Relaxed structures: Fm-3m Cs2ZrCl6(110) on F-43m ZnS(110)

1 cell of Cs2ZrCl6(110) on 4 of ZnS(110), with [1-10] along [1-10]; the film is strained by +4.1% and +4.1% in the plane and −1.9% along its normal. The learned potential PET-MAD placed the film on the substrate, for up to three pairs of terminations. DFT then relaxed up to 6 Å on each side of the interface, with the rest of the substrate held and the rest of the film rigid, and the same atoms of each slab alone.

The interface (30 Cl, 10 Cs, 40 S, 40 Zn and 5 Zr atoms), relaxed in r2SCAN+rVV10:
125
Lattice="7.595 0 0 0 10.7409 0 0 0 50.4" pbc="T T F"
S 3.796 4.121 6.801
S 7.593 4.121 6.801
S 3.796 9.491 6.801
S 7.593 9.491 6.801
Zn 1.896 3.067 7.367
Zn 5.693 3.067 7.367
Zn 1.896 8.438 7.367
Zn 5.693 8.438 7.367
Zn 0.002 5.366 8.742
Zn 3.799 5.366 8.742
Zn 0.002 10.737 8.742
Zn 3.799 10.737 8.742
S 1.9 1.343 8.843
S 5.697 1.343 8.843
S 1.9 6.714 8.843
S 5.697 6.714 8.843
Zn 1.9 2.696 10.749
Zn 5.697 2.696 10.749
S 0.001 4.047 10.7
S 3.799 4.047 10.7
Zn 1.9 8.066 10.749
Zn 5.697 8.066 10.749
S 0.001 9.418 10.7
S 3.799 9.418 10.7
Zn 0 0 12.62
Zn 3.798 0 12.62
S 1.899 1.343 12.62
S 5.696 1.343 12.62
Zn 0 5.37 12.62
Zn 3.798 5.37 12.62
S 1.899 6.713 12.62
S 5.696 6.713 12.62
Zn 1.899 2.685 14.519
Zn 5.696 2.685 14.519
S 0 4.028 14.519
S 3.798 4.028 14.519
Zn 1.899 8.056 14.519
Zn 5.696 8.056 14.519
S 0 9.398 14.519
S 3.798 9.398 14.519
Zn 0 0 16.418
Zn 3.798 0 16.418
S 1.899 1.343 16.418
S 5.696 1.343 16.418
Zn 0 5.37 16.418
Zn 3.798 5.37 16.418
S 1.899 6.713 16.418
S 5.696 6.713 16.418
Zn 1.899 2.685 18.316
Zn 5.696 2.685 18.316
S 0 4.028 18.316
S 3.798 4.028 18.316
Zn 1.899 8.056 18.316
Zn 5.696 8.056 18.316
S 0 9.398 18.316
S 3.798 9.398 18.316
Zn 0.001 0.031 20.174
Zn 3.806 0.031 20.175
S 1.903 1.375 20.24
Zn 0.001 5.364 20.216
Zn 3.803 5.364 20.215
S 1.902 6.707 20.21
S 5.7 6.713 20.224
S 5.701 1.384 20.25
S 0.007 9.372 22.04
S 3.811 9.373 22.044
S 0.009 4.047 22.147
S 3.801 4.049 22.146
Zn 1.91 8.023 22.145
Zn 1.906 2.698 22.207
Zn 5.701 2.715 22.215
Zn 5.706 8.022 22.172
Zn 0.029 0.325 23.521
Zn 3.783 0.325 23.529
Zn 0.052 5.654 23.806
Zn 3.777 5.653 23.813
S 1.905 1.389 24.127
S 5.705 1.353 24.125
S 5.713 6.825 24.131
S 1.914 6.896 24.12
Cl 0.155 4.204 25.943
Cl 3.789 4.19 25.916
Cs 5.809 6.792 27.642
Cs 5.805 1.726 27.651
Cl 1.99 1.778 27.735
Zr 1.989 4.238 27.66
Cl 2.004 6.691 27.702
Cl 0.229 4.249 29.399
Cl 3.776 4.241 29.376
Cl 4.078 9.623 29.403
Cl 7.565 9.617 29.401
Cl 5.827 1.362 31.19
Cs 2.026 1.502 31.205
Cs 2.023 6.996 31.193
Cl 5.819 7.138 31.188
Zr 5.824 9.621 31.166
Cl 4.057 9.622 32.904
Cl 7.591 9.618 32.905
Cl 3.794 4.247 33.01
Cl 0.26 4.251 33.01
Cs 5.825 1.599 34.748
Cl 2.023 1.765 34.747
Zr 2.027 4.249 34.747
Cl 2.031 6.734 34.747
Cs 5.823 6.901 34.745
Cl 3.794 4.248 36.483
Cl 0.259 4.252 36.483
Cl 4.057 9.622 36.588
Cl 7.591 9.618 36.588
Cl 5.83 1.362 38.297
Cs 2.026 1.542 38.335
Cs 2.035 6.961 38.338
Cl 5.816 7.137 38.294
Zr 5.826 9.619 38.319
Cl 3.75 4.241 40.128
Cl 0.298 4.25 40.129
Cl 4.095 9.625 40.097
Cl 7.554 9.609 40.097
Cs 5.833 1.82 41.795
Cs 5.821 6.676 41.781
Cl 2.012 1.767 41.883
Cl 2.03 6.728 41.883
Zr 2.024 4.247 41.952
Cl 3.841 4.237 43.591
Cl 0.204 4.256 43.587

The strained slab of Fm-3m Cs2ZrCl6(110) alone (30 Cl, 10 Cs and 5 Zr atoms), relaxed in r2SCAN+rVV10:
45
Lattice="7.595 0 0 0 10.7409 0 0 0 30.72" pbc="T T F"
Cl 3.85 4.246 6.526
Cl 0.203 4.258 6.529
Cl 2.017 1.774 8.246
Zr 2.029 4.253 8.155
Cl 2.035 6.732 8.244
Cs 5.835 1.836 8.336
Cs 5.83 6.671 8.341
Cl 3.763 4.249 9.985
Cl 0.299 4.259 9.989
Cl 4.099 9.628 10.014
Cl 7.57 9.617 10.013
Cl 5.841 1.368 11.809
Cs 2.037 1.539 11.781
Cs 2.036 6.971 11.779
Cl 5.829 7.14 11.811
Zr 5.835 9.624 11.787
Cl 0.008 9.623 13.521
Cl 4.069 9.627 13.52
Cl 0.271 4.256 13.626
Cl 3.805 4.252 13.626
Cs 5.837 1.604 15.364
Cl 2.035 1.77 15.363
Zr 2.038 4.254 15.363
Cl 2.043 6.738 15.363
Cs 5.834 6.905 15.361
Cl 0.271 4.256 17.099
Cl 3.805 4.252 17.099
Cl 0.008 9.622 17.204
Cl 4.069 9.626 17.204
Cl 5.842 1.367 18.913
Cl 5.828 7.142 18.91
Zr 5.838 9.624 18.935
Cs 2.038 1.547 18.951
Cs 2.047 6.965 18.954
Cl 3.762 4.245 20.744
Cl 0.309 4.255 20.745
Cl 4.106 9.63 20.713
Cl 7.566 9.613 20.712
Cs 5.845 1.824 22.411
Cs 5.833 6.681 22.397
Cl 2.023 1.772 22.499
Cl 2.042 6.732 22.499
Zr 2.035 4.251 22.568
Cl 3.852 4.242 24.207
Cl 0.215 4.261 24.203
